Relaxed structures from a DFT study of the gas-phase ligand exchange MoBr4 + Si2H6 → MoHBr3 + SiH3SiH2Br

They can include metastable forms and fragments. Learned potentials proposed many of the starting structures.

The reactants' complex (4 Br, 6 H, 1 Mo and 2 Si atoms, triplet), relaxed in ωB97X-D3(BJ):
13
pbc="F F F"
Mo -0.603 -1.363 -1.358
Br -0.417 -2.327 0.818
Br -1.596 0.788 -1.67
Br 0.996 -2.06 -2.966
Br -2.448 -2.673 -2.125
Si 1.34 0.5 0.317
H 0.992 -0.323 -0.902
H 2.125 1.585 -0.328
H 2.242 -0.383 1.089
Si -0.41 1.403 1.564
H -1.584 0.511 1.656
H -0.787 2.712 0.979
H 0.151 1.63 2.925
